Relaxed structures from a DFT study of Cu on Ir's site at the 1/2⟨110⟩ edge dislocation in Ir (Fm-3m)

They can include metastable forms and reference structures, such as a clean host or a free molecule. Learned potentials proposed many of the starting structures, and made any amorphous part.

The defect in the dipole's cell (CuIr743), relaxed in PBEsol with the first 502 atoms held:
744
Lattice="42.242 0 0 0.0701 26.5451 2.3458 0 0 9.383" pbc="T T T"
Ir 19.674 1.133 0.743
Ir 16.853 1.278 0.72
Ir 14.026 1.4 0.69
Ir 28.224 7.383 0.734
Ir 30.926 7.353 0.733
Ir 33.63 7.372 0.733
Ir 36.332 7.435 0.734
Ir 25.526 7.457 0.736
Ir 39.026 7.532 0.736
Ir 22.84 7.565 0.741
Ir 41.702 7.654 0.747
Ir 30.897 0.72 0.81
Ir 33.708 0.748 0.805
Ir 28.086 0.762 0.802
Ir 36.507 0.834 0.788
Ir 25.286 0.861 0.784
Ir 22.484 0.992 0.763
Ir 39.303 0.955 0.769
Ir 42.103 1.085 0.75
Ir 20.177 7.7 0.76
Ir 2.107 7.796 0.775
Ir 17.555 7.863 0.803
Ir 4.707 7.96 0.83
Ir 7.276 8.044 0.896
Ir 9.841 8.022 0.949
Ir 12.414 8.031 0.931
Ir 14.977 8.009 0.867
Ir 6.8 3.602 1.431
Ir 9.733 3.622 1.377
Ir 12.665 3.618 1.392
Ir 26.747 3.003 1.547
Ir 23.969 3.109 1.533
Ir 37.836 3.08 1.538
Ir 21.181 3.238 1.515
Ir 40.616 3.198 1.523
Ir 1.162 3.329 1.503
Ir 18.383 3.382 1.49
Ir 3.962 3.468 1.474
Ir 15.565 3.534 1.456
Ir 26.924 9.634 1.507
Ir 29.598 9.582 1.502
Ir 32.273 9.576 1.502
Ir 34.949 9.616 1.505
Ir 24.257 9.728 1.515
Ir 37.622 9.698 1.511
Ir 40.283 9.813 1.522
Ir 0.686 9.95 1.541
Ir 21.604 9.854 1.529
Ir 32.251 16.246 1.454
Ir 27.051 16.293 1.478
Ir 29.657 16.252 1.456
Ir 34.857 16.272 1.474
Ir 24.436 16.409 1.514
Ir 37.472 16.372 1.509
Ir 21.813 16.566 1.547
Ir 29.52 2.937 1.554
Ir 32.292 2.931 1.555
Ir 35.063 2.984 1.55
Ir 18.97 10.005 1.554
Ir 13.737 10.248 1.623
Ir 16.351 10.158 1.589
Ir 19.172 16.71 1.567
Ir 8.284 5.759 2.011
Ir 11.192 5.761 1.983
Ir 14.15 5.728 2.069
Ir 30.959 18.503 2.138
Ir 17.116 5.632 2.23
Ir 5.264 5.703 2.182
Ir 25.824 18.547 2.247
Ir 28.391 18.484 2.179
Ir 33.528 18.474 2.174
Ir 36.094 18.517 2.24
Ir 30.916 5.138 2.314
Ir 25.435 5.249 2.306
Ir 28.178 5.171 2.312
Ir 33.652 5.159 2.313
Ir 36.393 5.227 2.308
Ir 39.138 5.327 2.3
Ir 22.684 5.359 2.296
Ir 41.892 5.447 2.288
Ir 19.923 5.49 2.277
Ir 2.424 5.579 2.26
Ir 28.289 11.823 2.272
Ir 30.942 11.795 2.265
Ir 33.597 11.81 2.27
Ir 25.635 11.898 2.285
Ir 36.253 11.873 2.282
Ir 22.99 12.017 2.301
Ir 38.904 11.98 2.296
Ir 20.355 12.164 2.323
Ir 23.235 18.714 2.306
Ir 20.597 18.867 2.339
Ir 21.048 25.434 2.341
Ir 18.241 25.573 2.321
Ir 17.726 12.317 2.352
Ir 29.523 25.076 2.418
Ir 32.396 25.071 2.42
Ir 35.229 25.132 2.395
Ir 26.69 25.154 2.39
Ir 23.864 25.29 2.364
Ir 38.052 25.254 2.368
Ir 29.635 14.025 3.025
Ir 32.262 14.019 3.023
Ir 27.004 14.073 3.048
Ir 34.894 14.053 3.044
Ir 26.686 0.806 3.139
Ir 35.109 0.785 3.143
Ir 23.885 0.924 3.119
Ir 37.904 0.892 3.124
Ir 40.702 1.019 3.105
Ir 21.08 1.062 3.099
Ir 18.266 1.205 3.077
Ir 15.44 1.345 3.052
Ir 26.874 7.415 3.08
Ir 29.575 7.362 3.079
Ir 32.278 7.357 3.079
Ir 34.981 7.399 3.079
Ir 24.181 7.507 3.083
Ir 37.68 7.48 3.08
Ir 21.505 7.63 3.094
Ir 40.367 7.59 3.086
Ir 0.788 7.722 3.104
Ir 18.86 7.777 3.123
Ir 3.413 7.877 3.145
Ir 37.529 14.145 3.074
Ir 24.372 14.179 3.08
Ir 21.742 14.33 3.109
Ir 19.109 14.479 3.132
Ir 19.435 21.139 3.143
Ir 29.49 0.733 3.153
Ir 32.305 0.725 3.155
Ir 16.264 7.949 3.179
Ir 5.994 8.019 3.209
Ir 13.695 8.034 3.247
Ir 36.879 20.834 3.233
Ir 25.017 20.865 3.222
Ir 22.2 21.005 3.166
Ir 8.557 8.041 3.273
Ir 11.129 8.018 3.297
Ir 28.017 20.781 3.396
Ir 33.872 20.767 3.407
Ir 30.95 20.757 3.455
Ir 8.262 3.624 3.741
Ir 11.193 3.619 3.722
Ir 19.783 3.308 3.849
Ir 2.56 3.398 3.836
Ir 5.374 3.54 3.803
Ir 16.979 3.456 3.82
Ir 14.134 3.597 3.773
Ir 28.261 9.602 3.85
Ir 30.936 9.573 3.847
Ir 33.611 9.59 3.849
Ir 30.954 16.247 3.798
Ir 25.744 16.341 3.842
Ir 28.356 16.264 3.81
Ir 33.552 16.252 3.807
Ir 36.164 16.313 3.837
Ir 30.906 2.926 3.9
Ir 28.134 2.964 3.897
Ir 33.677 2.951 3.899
Ir 36.449 3.028 3.89
Ir 25.36 3.052 3.886
Ir 39.225 3.137 3.877
Ir 22.576 3.172 3.871
Ir 42.009 3.262 3.859
Ir 25.59 9.676 3.856
Ir 36.286 9.652 3.853
Ir 22.928 9.787 3.867
Ir 38.954 9.752 3.861
Ir 20.285 9.927 3.886
Ir 41.608 9.879 3.876
Ir 17.659 10.085 3.916
Ir 38.783 16.446 3.872
Ir 23.126 16.487 3.878
Ir 20.495 16.641 3.904
Ir 17.845 16.773 3.92
Ir 20.944 23.258 3.926
Ir 18.154 23.39 3.906
Ir 15.043 10.213 3.953
Ir 35.338 22.936 3.996
Ir 26.57 22.961 3.989
Ir 23.743 23.113 3.952
Ir 38.165 23.075 3.957
Ir 29.488 22.9 4.053
Ir 32.415 22.896 4.056
Ir 9.744 5.763 4.33
Ir 6.777 5.737 4.43
Ir 12.648 5.752 4.35
Ir 15.676 5.691 4.517
Ir 29.673 18.494 4.498
Ir 32.246 18.492 4.493
Ir 24.061 5.301 4.647
Ir 37.765 5.274 4.65
Ir 21.305 5.423 4.634
Ir 40.514 5.385 4.641
Ir 1.031 5.513 4.623
Ir 3.833 5.646 4.58
Ir 18.526 5.561 4.604
Ir 29.616 11.803 4.613
Ir 32.269 11.797 4.612
Ir 34.925 11.836 4.621
Ir 26.962 11.855 4.624
Ir 37.58 11.921 4.634
Ir 24.311 11.953 4.638
Ir 27.109 18.498 4.558
Ir 34.81 18.48 4.551
Ir 24.535 18.626 4.624
Ir 37.382 18.587 4.618
Ir 29.547 5.148 4.66
Ir 32.284 5.142 4.66
Ir 26.807 5.205 4.655
Ir 35.022 5.188 4.657
Ir 40.225 12.045 4.651
Ir 21.671 12.089 4.657
Ir 19.04 12.241 4.683
Ir 16.41 12.382 4.713
Ir 21.922 18.794 4.672
Ir 19.265 18.933 4.693
Ir 25.277 25.217 4.721
Ir 36.641 25.188 4.726
Ir 39.46 25.323 4.703
Ir 22.454 25.363 4.698
Ir 19.644 25.504 4.677
Ir 16.84 25.638 4.656
Ir 28.104 25.104 4.752
Ir 30.959 25.069 4.769
Ir 33.817 25.09 4.755
Ir 19.675 1.132 5.434
Ir 42.103 1.085 5.442
Ir 16.853 1.279 5.411
Ir 14.027 1.4 5.381
Ir 28.224 7.383 5.425
Ir 30.926 7.353 5.424
Ir 33.63 7.372 5.425
Ir 36.332 7.435 5.425
Ir 25.526 7.457 5.427
Ir 39.026 7.532 5.428
Ir 22.84 7.565 5.433
Ir 41.702 7.653 5.439
Ir 28.32 14.043 5.38
Ir 30.949 14.017 5.367
Ir 33.577 14.03 5.377
Ir 25.687 14.118 5.41
Ir 36.212 14.091 5.404
Ir 38.845 14.211 5.434
Ir 23.057 14.252 5.441
Ir 30.897 0.719 5.501
Ir 33.708 0.748 5.496
Ir 28.086 0.762 5.494
Ir 36.507 0.834 5.479
Ir 25.286 0.861 5.475
Ir 22.484 0.992 5.455
Ir 39.303 0.955 5.46
Ir 20.177 7.7 5.451
Ir 2.107 7.796 5.467
Ir 17.555 7.863 5.494
Ir 4.706 7.96 5.521
Ir 20.427 14.406 5.467
Ir 17.789 14.546 5.487
Ir 23.603 20.935 5.532
Ir 38.296 20.897 5.538
Ir 20.814 21.075 5.497
Ir 18.057 21.2 5.483
Ir 7.276 8.044 5.588
Ir 9.841 8.022 5.641
Ir 12.414 8.031 5.622
Ir 14.977 8.009 5.559
Ir 26.485 20.814 5.643
Ir 35.393 20.793 5.664
Ir 29.5 20.763 5.789
Ir 32.4 20.757 5.793
Ir 15.564 3.534 6.148
Ir 6.8 3.602 6.122
Ir 9.733 3.622 6.068
Ir 12.665 3.618 6.084
Ir 32.252 16.246 6.146
Ir 29.657 16.252 6.147
Ir 29.52 2.937 6.245
Ir 32.292 2.931 6.246
Ir 26.747 3.003 6.238
Ir 35.063 2.984 6.241
Ir 23.969 3.109 6.225
Ir 37.836 3.08 6.229
Ir 21.181 3.238 6.207
Ir 40.616 3.198 6.214
Ir 1.162 3.329 6.194
Ir 18.384 3.381 6.181
Ir 3.962 3.468 6.166
Ir 26.924 9.634 6.198
Ir 29.598 9.582 6.194
Ir 32.273 9.576 6.193
Ir 34.949 9.616 6.197
Ir 24.257 9.728 6.206
Ir 37.622 9.698 6.203
Ir 40.283 9.813 6.213
Ir 0.686 9.95 6.232
Ir 21.604 9.854 6.221
Ir 18.97 10.005 6.245
Ir 27.051 16.293 6.17
Ir 34.857 16.272 6.165
Ir 24.436 16.409 6.206
Ir 37.472 16.372 6.201
Ir 21.813 16.566 6.238
Ir 13.737 10.248 6.314
Ir 16.351 10.158 6.28
Ir 19.172 16.71 6.259
Ir 25.15 23.037 6.315
Ir 36.757 23.004 6.319
Ir 22.343 23.187 6.283
Ir 19.548 23.326 6.261
Ir 28.011 22.911 6.367
Ir 30.954 22.9 6.408
Ir 33.889 22.899 6.375
Ir 8.284 5.759 6.702
Ir 11.192 5.761 6.675
Ir 14.15 5.728 6.76
Ir 30.959 18.503 6.829
Ir 17.116 5.632 6.922
Ir 5.264 5.703 6.873
Ir 25.824 18.547 6.938
Ir 28.391 18.484 6.871
Ir 33.528 18.475 6.865
Ir 36.094 18.518 6.931
Ir 30.916 5.138 7.006
Ir 25.435 5.249 6.998
Ir 28.178 5.17 7.004
Ir 33.652 5.159 7.005
Ir 36.393 5.227 7
Ir 39.138 5.327 6.992
Ir 22.684 5.359 6.987
Ir 41.892 5.447 6.98
Ir 19.923 5.49 6.968
Ir 2.424 5.579 6.952
Ir 28.289 11.823 6.963
Ir 30.942 11.795 6.957
Ir 33.597 11.81 6.962
Ir 25.635 11.898 6.976
Ir 36.253 11.873 6.973
Ir 22.99 12.017 6.993
Ir 38.904 11.98 6.988
Ir 20.355 12.164 7.015
Ir 17.726 12.317 7.043
Ir 23.235 18.714 6.997
Ir 20.597 18.867 7.031
Ir 21.048 25.434 7.033
Ir 18.241 25.573 7.013
Ir 29.523 25.076 7.109
Ir 32.396 25.071 7.111
Ir 35.229 25.132 7.087
Ir 26.691 25.154 7.082
Ir 23.864 25.29 7.055
Ir 38.052 25.254 7.06
Ir 15.44 1.345 7.743
Ir 29.635 14.025 7.717
Ir 32.262 14.019 7.715
Ir 27.004 14.073 7.74
Ir 34.894 14.053 7.735
Ir 29.49 0.733 7.845
Ir 32.305 0.726 7.846
Ir 26.686 0.806 7.831
Ir 35.109 0.785 7.834
Ir 23.885 0.924 7.811
Ir 37.904 0.892 7.816
Ir 40.702 1.019 7.797
Ir 21.08 1.062 7.791
Ir 18.266 1.205 7.769
Ir 26.874 7.415 7.772
Ir 29.575 7.362 7.77
Ir 32.278 7.357 7.77
Ir 34.981 7.399 7.771
Ir 24.181 7.507 7.775
Ir 37.68 7.48 7.772
Ir 21.505 7.63 7.786
Ir 40.367 7.59 7.777
Ir 0.788 7.722 7.796
Ir 18.86 7.777 7.815
Ir 3.413 7.877 7.837
Ir 37.529 14.145 7.766
Ir 24.372 14.179 7.771
Ir 21.742 14.33 7.801
Ir 19.109 14.479 7.824
Ir 19.435 21.139 7.835
Ir 16.264 7.949 7.87
Ir 5.994 8.019 7.9
Ir 13.695 8.034 7.938
Ir 36.879 20.834 7.925
Ir 25.017 20.865 7.913
Ir 22.2 21.005 7.857
Ir 8.558 8.041 7.964
Ir 11.129 8.018 7.988
Ir 28.017 20.781 8.088
Ir 30.95 20.757 8.147
Ir 33.872 20.767 8.099
Ir 8.262 3.625 8.433
Ir 11.194 3.619 8.413
Ir 19.783 3.308 8.541
Ir 2.56 3.398 8.527
Ir 5.374 3.54 8.494
Ir 16.979 3.456 8.511
Ir 14.134 3.597 8.465
Ir 28.261 9.602 8.542
Ir 30.935 9.573 8.539
Ir 33.611 9.59 8.54
Ir 25.59 9.676 8.547
Ir 36.286 9.652 8.545
Ir 30.954 16.247 8.49
Ir 25.744 16.341 8.533
Ir 28.356 16.264 8.501
Ir 33.552 16.252 8.499
Ir 36.164 16.312 8.528
Ir 30.906 2.926 8.592
Ir 28.134 2.964 8.589
Ir 33.677 2.951 8.591
Ir 36.449 3.028 8.582
Ir 25.359 3.052 8.578
Ir 39.225 3.137 8.568
Ir 22.576 3.172 8.562
Ir 42.009 3.262 8.551
Ir 22.928 9.787 8.558
Ir 38.954 9.752 8.553
Ir 20.285 9.927 8.577
Ir 41.608 9.879 8.567
Ir 17.659 10.085 8.608
Ir 15.043 10.213 8.644
Ir 38.783 16.446 8.564
Ir 23.126 16.487 8.569
Ir 20.495 16.641 8.596
Ir 17.845 16.773 8.612
Ir 23.743 23.113 8.644
Ir 38.165 23.075 8.649
Ir 20.944 23.258 8.617
Ir 18.154 23.39 8.598
Ir 29.487 22.9 8.744
Ir 32.415 22.896 8.747
Ir 35.338 22.936 8.687
Ir 26.57 22.961 8.68
Ir 9.744 5.764 9.022
Ir 12.648 5.752 9.041
Ir 6.776 5.737 9.122
Ir 15.676 5.691 9.209
Ir 27.109 18.498 9.25
Ir 29.673 18.494 9.189
Ir 32.246 18.492 9.185
Ir 34.81 18.48 9.243
Ir 26.807 5.205 9.347
Ir 35.022 5.188 9.348
Ir 24.061 5.301 9.339
Ir 37.765 5.274 9.342
Ir 21.305 5.423 9.326
Ir 40.515 5.385 9.332
Ir 1.031 5.513 9.315
Ir 3.833 5.646 9.271
Ir 18.526 5.561 9.295
Ir 29.616 11.803 9.304
Ir 32.269 11.797 9.303
Ir 34.925 11.836 9.313
Ir 26.962 11.855 9.315
Ir 37.58 11.921 9.326
Ir 24.311 11.953 9.33
Ir 40.225 12.045 9.342
Ir 21.671 12.089 9.349
Ir 24.535 18.626 9.316
Ir 37.382 18.586 9.31
Ir 16.84 25.638 9.348
Ir 29.547 5.148 9.351
Ir 32.284 5.142 9.352
Ir 19.04 12.241 9.374
Ir 16.41 12.382 9.404
Ir 21.922 18.794 9.363
Ir 19.265 18.933 9.385
Ir 28.104 25.105 9.444
Ir 33.817 25.09 9.447
Ir 25.277 25.217 9.413
Ir 36.641 25.188 9.417
Ir 39.46 25.323 9.395
Ir 22.454 25.363 9.389
Ir 19.644 25.504 9.369
Ir 30.959 25.069 9.461
Ir 28.32 14.043 10.071
Ir 30.949 14.017 10.059
Ir 33.577 14.03 10.068
Ir 25.687 14.118 10.101
Ir 36.212 14.091 10.096
Ir 38.845 14.211 10.126
Ir 23.057 14.252 10.132
Ir 20.427 14.406 10.159
Ir 17.789 14.546 10.179
Ir 23.603 20.935 10.224
Ir 38.296 20.897 10.23
Ir 20.814 21.075 10.189
Ir 18.057 21.2 10.175
Ir 26.485 20.814 10.335
Ir 35.392 20.793 10.356
Ir 29.5 20.763 10.481
Ir 32.401 20.757 10.484
Ir 25.15 23.037 11.006
Ir 36.757 23.004 11.011
Ir 22.343 23.187 10.975
Ir 19.548 23.326 10.952
Ir 28.011 22.911 11.059
Ir 30.954 22.9 11.099
Ir 33.889 22.899 11.067
Ir 2.668 1.219 0.731
Ir 5.489 1.352 0.707
Ir 8.315 1.439 0.678
Ir 11.181 1.449 0.669
Ir 40.097 16.522 1.542
Ir 3.313 10.101 1.57
Ir 5.931 10.223 1.606
Ir 8.54 10.271 1.632
Ir 11.136 10.272 1.637
Ir 0.492 16.662 1.563
Ir 3.15 16.789 1.576
Ir 16.513 16.828 1.58
Ir 5.819 16.879 1.586
Ir 8.489 16.94 1.591
Ir 11.166 16.948 1.588
Ir 13.843 16.908 1.585
Ir 41.545 12.115 2.315
Ir 1.936 12.261 2.34
Ir 38.681 18.672 2.3
Ir 41.323 18.821 2.337
Ir 40.865 25.39 2.347
Ir 1.424 25.522 2.328
Ir 4.222 25.649 2.309
Ir 7.017 25.748 2.292
Ir 15.44 25.696 2.3
Ir 9.823 25.8 2.281
Ir 12.638 25.779 2.284
Ir 4.569 12.394 2.368
Ir 15.094 12.433 2.384
Ir 7.204 12.478 2.397
Ir 9.834 12.502 2.415
Ir 12.462 12.491 2.41
Ir 1.746 18.95 2.352
Ir 17.924 18.994 2.352
Ir 4.433 19.054 2.356
Cu 7.129 19.134 2.358
Ir 15.224 19.092 2.356
Ir 9.828 19.166 2.358
Ir 12.528 19.152 2.357
Ir 6.9 1.404 3.036
Ir 9.743 1.449 3.015
Ir 12.61 1.435 3.023
Ir 1.264 1.151 3.086
Ir 4.077 1.288 3.065
Ir 40.161 14.284 3.102
Ir 0.555 14.43 3.126
Ir 3.198 14.563 3.143
Ir 16.465 14.605 3.149
Ir 0.226 21.095 3.147
Ir 2.983 21.209 3.136
Ir 5.727 21.302 3.125
Ir 13.938 21.34 3.126
Ir 16.681 21.253 3.131
Ir 8.463 21.369 3.121
Ir 11.197 21.378 3.123
Ir 5.85 14.661 3.157
Ir 8.503 14.717 3.167
Ir 11.157 14.726 3.17
Ir 13.811 14.688 3.163
Ir 39.702 20.963 3.169
Ir 2.001 10.024 3.9
Ir 4.623 10.17 3.934
Ir 41.414 16.594 3.9
Ir 1.821 16.731 3.917
Ir 4.491 16.846 3.922
Ir 7.155 16.914 3.932
Ir 12.504 16.935 3.933
Ir 15.178 16.873 3.929
Ir 9.822 16.953 3.929
Ir 40.963 23.214 3.931
Ir 1.506 23.342 3.911
Ir 4.291 23.453 3.894
Ir 7.058 23.546 3.882
Ir 15.374 23.501 3.892
Ir 9.827 23.589 3.88
Ir 12.603 23.575 3.883
Ir 7.237 10.257 3.966
Ir 9.84 10.274 3.983
Ir 12.435 10.265 3.979
Ir 5.62 25.704 4.646
Ir 14.04 25.745 4.637
Ir 8.418 25.782 4.631
Ir 11.224 25.79 4.624
Ir 0.62 12.188 4.672
Ir 3.253 12.333 4.698
Ir 5.886 12.442 4.729
Ir 13.777 12.469 4.744
Ir 39.992 18.75 4.667
Ir 0.402 18.889 4.694
Ir 3.088 19.008 4.708
Ir 16.581 19.047 4.7
Ir 5.78 19.097 4.7
Ir 13.885 19.127 4.705
Ir 8.477 19.154 4.699
Ir 11.176 19.167 4.71
Ir 42.267 25.457 4.683
Ir 2.831 25.579 4.661
Ir 8.521 12.494 4.754
Ir 11.148 12.502 4.76
Ir 2.668 1.22 5.421
Ir 5.49 1.352 5.398
Ir 8.314 1.438 5.369
Ir 11.18 1.449 5.36
Ir 41.478 14.357 5.46
Ir 1.874 14.498 5.481
Ir 4.523 14.619 5.496
Ir 7.177 14.697 5.508
Ir 9.831 14.727 5.516
Ir 12.485 14.712 5.514
Ir 15.139 14.652 5.501
Ir 41.088 21.03 5.501
Ir 1.606 21.155 5.484
Ir 4.352 21.262 5.473
Ir 7.094 21.334 5.461
Ir 15.31 21.301 5.474
Ir 9.832 21.38 5.464
Ir 12.567 21.366 5.468
Ir 40.095 16.521 6.233
Ir 16.763 23.45 6.244
Ir 5.673 23.506 6.233
Ir 13.987 23.544 6.232
Ir 8.444 23.576 6.224
Ir 11.216 23.592 6.229
Ir 3.313 10.101 6.262
Ir 5.931 10.224 6.297
Ir 8.54 10.271 6.324
Ir 11.136 10.272 6.329
Ir 0.493 16.664 6.255
Ir 3.149 16.787 6.267
Ir 16.514 16.827 6.27
Ir 5.82 16.883 6.278
Ir 8.491 16.938 6.281
Ir 11.168 16.945 6.279
Ir 13.843 16.909 6.277
Ir 39.565 23.145 6.288
Ir 0.116 23.279 6.266
Ir 2.897 23.402 6.251
Ir 41.545 12.115 7.007
Ir 1.937 12.261 7.031
Ir 38.68 18.671 6.991
Ir 41.313 18.822 7.028
Ir 1.737 18.95 7.044
Ir 17.925 18.994 7.044
Ir 4.433 19.057 7.048
Ir 7.128 19.131 7.049
Ir 15.234 19.091 7.048
Ir 9.827 19.166 7.049
Ir 12.536 19.152 7.049
Ir 40.864 25.39 7.038
Ir 1.425 25.522 7.019
Ir 4.221 25.647 7.002
Ir 7.017 25.741 6.988
Ir 15.44 25.696 6.992
Ir 9.824 25.798 6.974
Ir 12.637 25.778 6.975
Ir 4.569 12.395 7.059
Ir 15.094 12.433 7.075
Ir 7.204 12.484 7.084
Ir 9.835 12.503 7.105
Ir 12.462 12.491 7.101
Ir 6.901 1.405 7.728
Ir 12.611 1.436 7.714
Ir 9.741 1.451 7.707
Ir 1.264 1.152 7.778
Ir 4.078 1.289 7.756
Ir 40.161 14.284 7.793
Ir 0.554 14.43 7.817
Ir 3.196 14.562 7.833
Ir 16.466 14.604 7.84
Ir 0.227 21.094 7.838
Ir 2.98 21.211 7.829
Ir 5.726 21.304 7.817
Ir 13.937 21.339 7.817
Ir 16.682 21.254 7.824
Ir 8.461 21.366 7.812
Ir 11.198 21.38 7.816
Ir 5.848 14.663 7.852
Ir 8.505 14.717 7.862
Ir 11.159 14.725 7.861
Ir 13.812 14.688 7.854
Ir 39.7 20.964 7.862
Ir 2.002 10.025 8.591
Ir 4.623 10.171 8.625
Ir 41.413 16.594 8.591
Ir 1.82 16.729 8.61
Ir 4.482 16.839 8.622
Ir 7.156 16.923 8.633
Ir 9.831 16.947 8.63
Ir 12.505 16.933 8.626
Ir 15.179 16.873 8.62
Ir 40.962 23.214 8.622
Ir 1.508 23.342 8.602
Ir 4.288 23.457 8.588
Ir 7.058 23.544 8.578
Ir 15.374 23.501 8.583
Ir 9.828 23.591 8.573
Ir 12.6 23.574 8.575
Ir 7.238 10.258 8.657
Ir 9.84 10.276 8.675
Ir 12.435 10.266 8.67
Ir 5.618 25.704 9.337
Ir 14.04 25.744 9.328
Ir 8.419 25.783 9.321
Ir 11.231 25.797 9.319
Ir 0.621 12.188 9.364
Ir 3.256 12.34 9.393
Ir 5.887 12.442 9.419
Ir 8.519 12.493 9.445
Ir 13.776 12.469 9.436
Ir 39.991 18.75 9.359
Ir 0.402 18.888 9.382
Ir 3.089 19.005 9.386
Ir 16.581 19.047 9.392
Ir 5.78 19.097 9.399
Ir 13.885 19.127 9.392
Ir 8.477 19.155 9.398
Ir 11.176 19.164 9.388
Ir 42.267 25.457 9.374
Ir 2.824 25.586 9.357
Ir 11.145 12.51 9.454
Ir 41.478 14.358 10.151
Ir 1.873 14.497 10.172
Ir 4.523 14.619 10.189
Ir 7.177 14.695 10.202
Ir 9.829 14.73 10.209
Ir 12.486 14.712 10.205
Ir 15.139 14.652 10.193
Ir 41.09 21.03 10.192
Ir 1.607 21.153 10.178
Ir 4.363 21.256 10.174
Ir 7.096 21.344 10.16
Ir 15.309 21.301 10.165
Ir 9.821 21.373 10.165
Ir 12.565 21.364 10.162
Ir 2.9 23.4 10.941
Ir 16.763 23.449 10.936
Ir 5.676 23.507 10.928
Ir 13.986 23.543 10.923
Ir 8.442 23.577 10.92
Ir 11.213 23.59 10.92
Ir 39.565 23.145 10.98
Ir 0.117 23.279 10.957
